Relaxed structures: Pm-3m ScAl3(100) on P63mc BeO(11-20)

5 cells of ScAl3(100) on 4 of BeO(11-20), with [02-1] along [0001]; the film is strained by +2.1% and −4.3% in the plane and +0.9% along its normal. The learned potential PET-MAD placed the film on the substrate, for up to three pairs of terminations. DFT then relaxed up to 6 Å on each side of the interface, with the rest of the substrate held and the rest of the film rigid, and the same atoms of each slab alone.

The interface (45 Al, 96 Be, 96 O and 15 Sc atoms), relaxed in r2SCAN+rVV10:
252
Lattice="8.7324 0 0 0 9.3139 0 0 0 40.32" pbc="T T F"
O 2.756 0.756 6.546
O 7.123 0.756 6.546
O 0.573 3.904 6.546
O 4.939 3.904 6.546
O 2.756 5.413 6.546
O 7.123 5.413 6.546
O 0.573 8.561 6.546
O 4.939 8.561 6.546
Be 4.259 0.61 6.727
Be 8.625 0.61 6.727
Be 2.075 4.052 6.727
Be 6.441 4.052 6.727
Be 4.259 5.266 6.727
Be 8.625 5.266 6.727
Be 2.075 8.709 6.727
Be 6.441 8.709 6.727
O 0.538 1.551 7.842
Be 2.186 1.57 7.81
O 4.904 1.551 7.842
Be 6.552 1.57 7.81
Be 0.002 3.09 7.809
O 2.72 3.109 7.841
Be 4.368 3.09 7.809
O 7.087 3.109 7.841
O 0.538 6.208 7.842
Be 2.186 6.227 7.81
O 4.904 6.208 7.842
Be 6.552 6.227 7.81
Be 0.002 7.746 7.809
Be 4.368 7.746 7.809
O 2.72 7.766 7.841
O 7.087 7.766 7.841
O 2.716 0.781 9.199
Be 4.362 0.772 9.215
O 7.082 0.781 9.199
Be 8.728 0.772 9.215
O 0.533 3.877 9.199
Be 2.179 3.886 9.215
O 4.899 3.877 9.199
Be 6.545 3.886 9.215
O 2.716 5.438 9.199
Be 4.362 5.429 9.215
O 7.082 5.438 9.199
Be 8.728 5.429 9.215
O 0.533 8.534 9.199
Be 2.179 8.543 9.215
O 4.899 8.534 9.199
Be 6.545 8.543 9.215
O 0.533 1.552 10.537
Be 2.183 1.552 10.537
O 4.899 1.552 10.537
Be 6.549 1.552 10.537
Be 0 3.105 10.537
O 2.716 3.105 10.537
Be 4.366 3.105 10.537
O 7.082 3.105 10.537
O 0.533 6.209 10.537
Be 2.183 6.209 10.537
O 4.899 6.209 10.537
Be 6.549 6.209 10.537
Be 0 7.762 10.537
O 2.716 7.762 10.537
Be 4.366 7.762 10.537
O 7.082 7.762 10.537
Be 0 0.776 11.881
O 2.716 0.776 11.881
Be 4.366 0.776 11.881
O 7.082 0.776 11.881
O 0.533 3.881 11.881
Be 2.183 3.881 11.881
O 4.899 3.881 11.881
Be 6.549 3.881 11.881
Be 0 5.433 11.881
O 2.716 5.433 11.881
Be 4.366 5.433 11.881
O 7.082 5.433 11.881
O 0.533 8.538 11.881
Be 2.183 8.538 11.881
O 4.899 8.538 11.881
Be 6.549 8.538 11.881
O 0.533 1.552 13.225
Be 2.183 1.552 13.225
O 4.899 1.552 13.225
Be 6.549 1.552 13.225
Be 0 3.105 13.225
O 2.716 3.105 13.225
Be 4.366 3.105 13.225
O 7.082 3.105 13.225
O 0.533 6.209 13.225
Be 2.183 6.209 13.225
O 4.899 6.209 13.225
Be 6.549 6.209 13.225
Be 0 7.762 13.225
O 2.716 7.762 13.225
Be 4.366 7.762 13.225
O 7.082 7.762 13.225
Be 0 0.776 14.57
O 2.716 0.776 14.57
Be 4.366 0.776 14.57
O 7.082 0.776 14.57
O 0.533 3.881 14.57
Be 2.183 3.881 14.57
O 4.899 3.881 14.57
Be 6.549 3.881 14.57
Be 0 5.433 14.57
O 2.716 5.433 14.57
Be 4.366 5.433 14.57
O 7.082 5.433 14.57
O 0.533 8.538 14.57
Be 2.183 8.538 14.57
O 4.899 8.538 14.57
Be 6.549 8.538 14.57
O 0.533 1.552 15.914
Be 2.183 1.552 15.914
O 4.899 1.552 15.914
Be 6.549 1.552 15.914
Be 0 3.105 15.914
O 2.716 3.105 15.914
Be 4.366 3.105 15.914
O 7.082 3.105 15.914
O 0.533 6.209 15.914
Be 2.183 6.209 15.914
O 4.899 6.209 15.914
Be 6.549 6.209 15.914
Be 0 7.762 15.914
O 2.716 7.762 15.914
Be 4.366 7.762 15.914
O 7.082 7.762 15.914
O 4.91 3.888 17.233
O 2.719 5.423 17.229
Be 4.371 5.441 17.243
Be -0.001 0.773 17.274
O 2.716 0.769 17.261
Be 4.369 0.779 17.265
O 7.084 0.784 17.276
O 0.534 3.873 17.262
Be 2.179 3.867 17.251
Be 6.561 3.881 17.264
O 7.08 5.439 17.262
Be 8.724 5.429 17.254
O 0.525 8.533 17.274
Be 2.173 8.539 17.262
O 4.897 8.547 17.262
Be 6.55 8.548 17.27
Be 4.382 3.104 18.538
Be 2.167 6.202 18.519
O 0.54 1.525 18.631
Be 2.189 1.529 18.611
O 4.909 1.558 18.607
Be 6.562 1.561 18.641
Be 0.013 3.08 18.61
O 2.731 3.08 18.576
O 7.103 3.11 18.611
O 0.522 6.201 18.589
O 4.89 6.243 18.57
Be 6.539 6.236 18.599
O 2.692 7.758 18.606
Be 4.348 7.788 18.601
O 7.065 7.789 18.626
Be 8.711 7.762 18.634
O 4.95 3.95 19.848
Be 2.194 3.845 19.944
O 2.713 5.381 19.854
Be 4.356 5.458 19.904
O 2.736 0.739 19.98
Be 8.731 0.75 20.027
Be 4.386 0.806 20.015
O 7.088 0.812 20.036
O 0.571 3.851 19.954
Be 6.606 3.911 19.977
Be 8.701 5.392 19.956
O 7.072 5.457 19.956
O 0.494 8.514 20.027
Be 2.135 8.532 20.006
O 4.864 8.57 19.994
Be 6.521 8.576 20.012
Be 4.337 3.085 20.941
Be 1.976 6.287 20.85
Be 2.225 1.598 21.241
O 4.971 1.737 21.25
O 2.837 3.054 21.202
O 0.516 6.174 21.218
O 4.85 6.251 21.199
Be 6.421 6.271 21.216
O 2.655 7.586 21.242
Be 4.202 7.676 21.186
O 0.639 1.52 21.316
Be 6.551 1.725 21.348
Be 0.067 3.017 21.265
O 7.231 3.202 21.302
Be 8.598 7.641 21.35
O 6.991 7.743 21.297
Al 4.989 5.4 23.295
Sc 0.612 0.852 23.41
Sc 4.105 2.554 23.424
Sc 7.58 4.399 23.362
Sc 6.137 8.238 23.351
Sc 2.358 6.542 23.49
Al 3.354 9.205 23.581
Al 1.485 3.675 23.688
Al 6.75 1.633 23.9
Al 8.607 7.397 23.942
Al 3.292 4.552 25.524
Al 4.216 7.295 25.51
Al 4.98 0.756 25.615
Al 2.388 1.781 25.584
Al 8.509 2.677 25.619
Al 5.862 3.593 25.556
Al 0.655 5.44 25.594
Al 6.753 6.343 25.56
Al 1.633 8.337 25.627
Al 7.661 9.185 25.682
Sc 2.429 6.397 27.646
Sc 0.678 0.819 27.706
Al 6.769 1.733 27.67
Sc 4.149 2.681 27.67
Al 1.542 3.616 27.676
Sc 7.634 4.53 27.68
Al 5.024 5.455 27.678
Al 8.523 7.318 27.669
Sc 5.891 8.226 27.685
Al 3.288 9.195 27.706
Al 5.029 0.804 29.741
Al 2.409 1.739 29.74
Al 8.522 2.667 29.741
Al 5.902 3.602 29.74
Al 3.282 4.53 29.741
Al 0.663 5.465 29.74
Al 6.775 6.393 29.741
Al 4.155 7.327 29.74
Al 1.536 8.255 29.741
Al 7.649 9.19 29.74
Sc 0.662 0.805 31.775
Al 6.774 1.736 31.841
Sc 4.155 2.668 31.775
Al 1.535 3.599 31.841
Sc 7.648 4.53 31.775
Al 5.028 5.462 31.841
Sc 2.408 6.393 31.775
Al 8.521 7.324 31.841
Sc 5.901 8.256 31.775
Al 3.281 9.187 31.841
Al 5.028 0.806 33.903
Al 2.41 1.74 33.911
Al 8.521 2.669 33.903
Al 5.903 3.602 33.911
Al 3.282 4.532 33.903
Al 0.664 5.465 33.911
Al 6.775 6.395 33.903
Al 4.157 7.328 33.911
Al 1.535 8.258 33.903
Al 7.65 9.191 33.911

The strained slab of Pm-3m ScAl3(100) alone (45 Al and 15 Sc atoms), relaxed in r2SCAN+rVV10:
60
Lattice="8.7324 0 0 0 9.3139 0 0 0 24" pbc="T T F"
Sc 0.626 0.846 6.778
Sc 4.119 2.708 6.778
Sc 7.612 4.571 6.778
Sc 2.373 6.434 6.778
Sc 5.865 8.297 6.778
Al 6.739 1.777 6.902
Al 1.499 3.64 6.902
Al 4.992 5.503 6.902
Al 8.485 7.366 6.902
Al 3.246 9.228 6.902
Al 4.992 0.846 8.852
Al 2.373 1.777 8.859
Al 8.485 2.708 8.852
Al 5.866 3.64 8.859
Al 3.246 4.571 8.852
Al 0.626 5.503 8.859
Al 6.739 6.434 8.852
Al 4.119 7.365 8.859
Al 1.499 8.297 8.852
Al 7.612 9.228 8.859
Sc 0.626 0.845 10.935
Al 6.739 1.777 10.948
Sc 4.119 2.708 10.935
Al 1.499 3.639 10.948
Sc 7.612 4.571 10.935
Al 4.992 5.502 10.949
Sc 2.373 6.434 10.935
Al 8.485 7.365 10.948
Sc 5.866 8.296 10.935
Al 3.246 9.228 10.948
Al 4.992 0.844 13.002
Al 2.373 1.778 13
Al 8.485 2.706 13.002
Al 5.865 3.641 13
Al 3.246 4.569 13.002
Al 0.626 5.504 13
Al 6.739 6.432 13.002
Al 4.119 7.367 13
Al 1.499 8.295 13.002
Al 7.612 9.229 13
Sc 0.625 0.844 15.036
Sc 4.118 2.707 15.036
Sc 7.611 4.57 15.036
Sc 2.372 6.433 15.036
Sc 5.864 8.295 15.036
Al 6.738 1.775 15.101
Al 1.498 3.638 15.101
Al 4.991 5.501 15.101
Al 8.484 7.364 15.101
Al 3.245 9.226 15.101
Al 4.992 0.846 17.163
Al 2.374 1.779 17.172
Al 8.485 2.708 17.163
Al 5.867 3.642 17.172
Al 3.245 4.571 17.163
Al 0.627 5.505 17.172
Al 6.738 6.434 17.163
Al 4.12 7.367 17.172
Al 1.499 8.297 17.163
Al 7.613 9.23 17.172

The interface (45 Al, 96 Be, 96 O and 15 Sc atoms), relaxed in r2SCAN+rVV10:
252
Lattice="8.7324 0 0 0 9.3139 0 0 0 40.32" pbc="T T F"
O 2.756 0.756 6.619
O 7.123 0.756 6.619
O 0.573 3.904 6.62
O 4.939 3.904 6.62
O 2.756 5.413 6.619
O 7.123 5.413 6.619
O 0.573 8.561 6.62
O 4.939 8.561 6.62
Be 4.259 0.61 6.8
Be 8.625 0.61 6.8
Be 2.075 4.052 6.8
Be 6.441 4.052 6.8
Be 4.259 5.266 6.8
Be 8.625 5.266 6.8
Be 2.075 8.709 6.8
Be 6.441 8.709 6.8
O 0.538 1.551 7.915
Be 2.186 1.57 7.884
O 4.904 1.551 7.915
Be 6.552 1.57 7.884
Be 0.002 3.09 7.883
O 2.72 3.109 7.915
Be 4.368 3.09 7.883
O 7.087 3.109 7.915
O 0.538 6.208 7.915
Be 2.186 6.227 7.884
O 4.904 6.208 7.915
Be 6.552 6.227 7.884
Be 0.002 7.746 7.883
Be 4.368 7.746 7.883
O 2.72 7.766 7.915
O 7.087 7.766 7.915
O 2.716 0.781 9.273
Be 4.362 0.772 9.289
O 7.082 0.781 9.273
Be 8.728 0.772 9.289
O 0.533 3.877 9.273
Be 2.179 3.886 9.289
O 4.899 3.877 9.273
Be 6.545 3.886 9.289
O 2.716 5.438 9.273
Be 4.362 5.429 9.289
O 7.082 5.438 9.273
Be 8.728 5.429 9.289
O 0.533 8.534 9.273
Be 2.179 8.543 9.289
O 4.899 8.534 9.273
Be 6.545 8.543 9.289
O 0.533 1.552 10.61
Be 2.183 1.552 10.61
O 4.899 1.552 10.61
Be 6.549 1.552 10.61
Be 0 3.105 10.61
O 2.716 3.105 10.61
Be 4.366 3.105 10.61
O 7.082 3.105 10.61
O 0.533 6.209 10.61
Be 2.183 6.209 10.61
O 4.899 6.209 10.61
Be 6.549 6.209 10.61
Be 0 7.762 10.61
O 2.716 7.762 10.61
Be 4.366 7.762 10.61
O 7.082 7.762 10.61
Be 0 0.776 11.955
O 2.716 0.776 11.955
Be 4.366 0.776 11.955
O 7.082 0.776 11.955
O 0.533 3.881 11.955
Be 2.183 3.881 11.955
O 4.899 3.881 11.955
Be 6.549 3.881 11.955
Be 0 5.433 11.955
O 2.716 5.433 11.955
Be 4.366 5.433 11.955
O 7.082 5.433 11.955
O 0.533 8.538 11.955
Be 2.183 8.538 11.955
O 4.899 8.538 11.955
Be 6.549 8.538 11.955
O 0.533 1.552 13.299
Be 2.183 1.552 13.299
O 4.899 1.552 13.299
Be 6.549 1.552 13.299
Be 0 3.105 13.299
O 2.716 3.105 13.299
Be 4.366 3.105 13.299
O 7.082 3.105 13.299
O 0.533 6.209 13.299
Be 2.183 6.209 13.299
O 4.899 6.209 13.299
Be 6.549 6.209 13.299
Be 0 7.762 13.299
O 2.716 7.762 13.299
Be 4.366 7.762 13.299
O 7.082 7.762 13.299
Be 0 0.776 14.643
O 2.716 0.776 14.643
Be 4.366 0.776 14.643
O 7.082 0.776 14.643
O 0.533 3.881 14.643
Be 2.183 3.881 14.643
O 4.899 3.881 14.643
Be 6.549 3.881 14.643
Be 0 5.433 14.643
O 2.716 5.433 14.643
Be 4.366 5.433 14.643
O 7.082 5.433 14.643
O 0.533 8.538 14.643
Be 2.183 8.538 14.643
O 4.899 8.538 14.643
Be 6.549 8.538 14.643
O 0.533 1.552 15.988
Be 2.183 1.552 15.988
O 4.899 1.552 15.988
Be 6.549 1.552 15.988
Be 0 3.105 15.988
O 2.716 3.105 15.988
Be 4.366 3.105 15.988
O 7.082 3.105 15.988
O 0.533 6.209 15.988
Be 2.183 6.209 15.988
O 4.899 6.209 15.988
Be 6.549 6.209 15.988
Be 0 7.762 15.988
O 2.716 7.762 15.988
Be 4.366 7.762 15.988
O 7.082 7.762 15.988
O 2.721 0.777 17.328
Be 4.37 0.78 17.33
O 7.081 0.78 17.334
Be 8.729 0.774 17.325
O 0.534 3.885 17.331
Be 2.184 3.885 17.339
O 4.898 3.878 17.341
Be 6.548 3.88 17.341
Be 0.001 5.439 17.339
O 2.712 5.431 17.341
Be 4.363 5.433 17.329
O 7.086 5.427 17.328
O 0.538 8.537 17.329
Be 2.183 8.533 17.335
O 4.899 8.543 17.321
Be 6.55 8.539 17.325
O 0.532 1.555 18.649
Be 2.177 1.556 18.647
Be 4.37 7.758 18.648
O 7.086 7.761 18.64
O 4.901 1.564 18.678
Be 6.551 1.556 18.685
O 2.714 3.114 18.697
Be 4.366 3.108 18.686
O 7.082 3.106 18.699
Be 8.731 3.106 18.651
O 0.534 6.209 18.69
Be 2.18 6.209 18.698
O 4.895 6.201 18.651
Be 6.547 6.206 18.663
O 2.721 7.758 18.678
Be 8.731 7.759 18.67
O 2.741 0.759 20
Be 4.379 0.782 20.02
O 7.08 0.787 20.043
Be 8.727 0.755 20.026
O 0.539 3.903 20.027
Be 4.356 5.436 20.046
O 7.095 5.395 20.016
O 0.557 8.544 20.016
Be 2.196 8.534 20.042
Be 6.561 8.543 20.016
O 4.918 8.576 19.98
Be 2.172 3.91 20.061
O 4.896 3.875 20.069
Be 6.548 3.883 20.076
O 2.698 5.438 20.081
Be 8.722 5.45 20.063
Be 2.085 1.593 21.145
Be 8.699 2.954 21.138
O 0.587 1.581 21.236
O 4.961 6.263 21.219
Be 6.496 6.29 21.213
Be 4.391 7.678 21.175
O 7.112 7.706 21.212
Be 4.312 3.09 21.344
O 2.821 7.766 21.336
Be 8.649 7.771 21.29
O 4.9 1.596 21.362
Be 6.537 1.55 21.387
O 2.696 3.023 21.367
O 7.167 3.065 21.407
O 0.512 6.263 21.385
Be 2.135 6.29 21.408
Al 4.542 1.027 23.193
Al 2.607 3.016 23.343
Al 7.37 3.612 23.348
Al 8.642 6.088 23.327
Al 3.134 8.042 23.33
Al 0.639 8.866 23.629
Al 6.999 0.519 23.677
Al 4.958 4.484 23.693
Al 5.894 7.223 23.719
Al 2.552 5.53 23.766
Sc 2.563 0.754 25.444
Al 8.612 1.533 25.534
Sc 0.723 4.303 25.542
Sc 5.962 2.502 25.634
Al 6.835 5.296 25.688
Al 1.599 7.191 25.668
Al 5.131 9.04 25.701
Sc 4.246 6.315 25.818
Sc 7.7 8.025 25.757
Al 3.399 3.563 25.852
Al 6.869 0.665 27.715
Al 4.233 1.585 27.7
Al 1.606 2.506 27.675
Al 7.741 3.43 27.681
Al 2.474 5.306 27.744
Al 8.622 6.218 27.711
Al 3.343 8.154 27.713
Al 0.754 9.08 27.691
Al 5.139 4.392 27.766
Al 5.99 7.186 27.779
Sc 2.494 0.663 29.786
Al 8.607 1.593 29.787
Sc 5.987 2.526 29.786
Al 3.368 3.456 29.787
Sc 0.748 4.388 29.786
Al 6.861 5.319 29.787
Sc 4.241 6.251 29.786
Al 1.621 7.182 29.787
Sc 7.734 8.114 29.786
Al 5.114 9.044 29.787
Al 6.861 0.666 31.869
Al 4.239 1.601 31.866
Al 1.621 2.529 31.869
Al 7.732 3.463 31.866
Al 5.114 4.391 31.869
Al 2.492 5.326 31.866
Al 8.607 6.254 31.869
Al 5.985 7.189 31.866
Al 3.368 8.117 31.869
Al 0.746 9.052 31.866
Sc 2.492 0.664 33.897
Al 8.606 1.597 33.908
Sc 5.985 2.527 33.897
Al 3.366 3.46 33.908
Sc 0.746 4.39 33.897
Al 6.859 5.323 33.908
Sc 4.239 6.253 33.897
Al 1.62 7.186 33.908
Sc 7.732 8.116 33.897
Al 5.113 9.048 33.908

The strained slab of Pm-3m ScAl3(100) alone (45 Al and 15 Sc atoms), relaxed in r2SCAN+rVV10:
60
Lattice="8.7324 0 0 0 9.3139 0 0 0 24" pbc="T T F"
Al 7.046 0.857 6.836
Al 4.428 1.79 6.827
Al 1.807 2.72 6.836
Al 7.921 3.653 6.827
Al 5.3 4.583 6.836
Al 2.682 5.516 6.827
Al 0.06 6.446 6.836
Al 6.175 7.379 6.827
Al 3.553 8.308 6.836
Al 0.935 9.241 6.827
Al 0.06 1.787 8.898
Al 3.553 3.649 8.898
Al 7.046 5.512 8.898
Al 1.806 7.375 8.898
Al 5.3 9.238 8.898
Sc 2.68 0.856 8.962
Sc 6.173 2.719 8.962
Sc 0.933 4.581 8.962
Sc 4.426 6.444 8.962
Sc 7.919 8.307 8.962
Al 7.046 0.855 10.998
Al 4.427 1.79 10.999
Al 1.807 2.718 10.998
Al 7.92 3.652 10.999
Al 5.3 4.581 10.998
Al 2.681 5.515 10.999
Al 0.06 6.443 10.998
Al 6.174 7.378 10.999
Al 3.553 8.306 10.998
Al 0.934 9.241 10.999
Sc 2.681 0.856 13.05
Al 0.062 1.786 13.052
Sc 6.174 2.719 13.05
Al 3.555 3.649 13.052
Sc 0.935 4.581 13.05
Al 7.048 5.512 13.052
Sc 4.428 6.444 13.05
Al 1.808 7.375 13.052
Sc 7.921 8.307 13.05
Al 5.301 9.238 13.052
Al 7.048 0.859 15.133
Al 4.426 1.794 15.13
Al 1.809 2.722 15.133
Al 7.919 3.656 15.13
Al 5.301 4.584 15.133
Al 2.679 5.519 15.13
Al 0.062 6.447 15.133
Al 6.172 7.382 15.13
Al 3.555 8.31 15.133
Al 0.933 9.245 15.13
Sc 2.679 0.857 17.161
Al 0.06 1.79 17.173
Sc 6.172 2.72 17.161
Al 3.553 3.653 17.173
Sc 0.933 4.583 17.161
Al 7.046 5.516 17.173
Sc 4.426 6.446 17.161
Al 1.807 7.379 17.173
Sc 7.919 8.309 17.161
Al 5.3 9.241 17.173
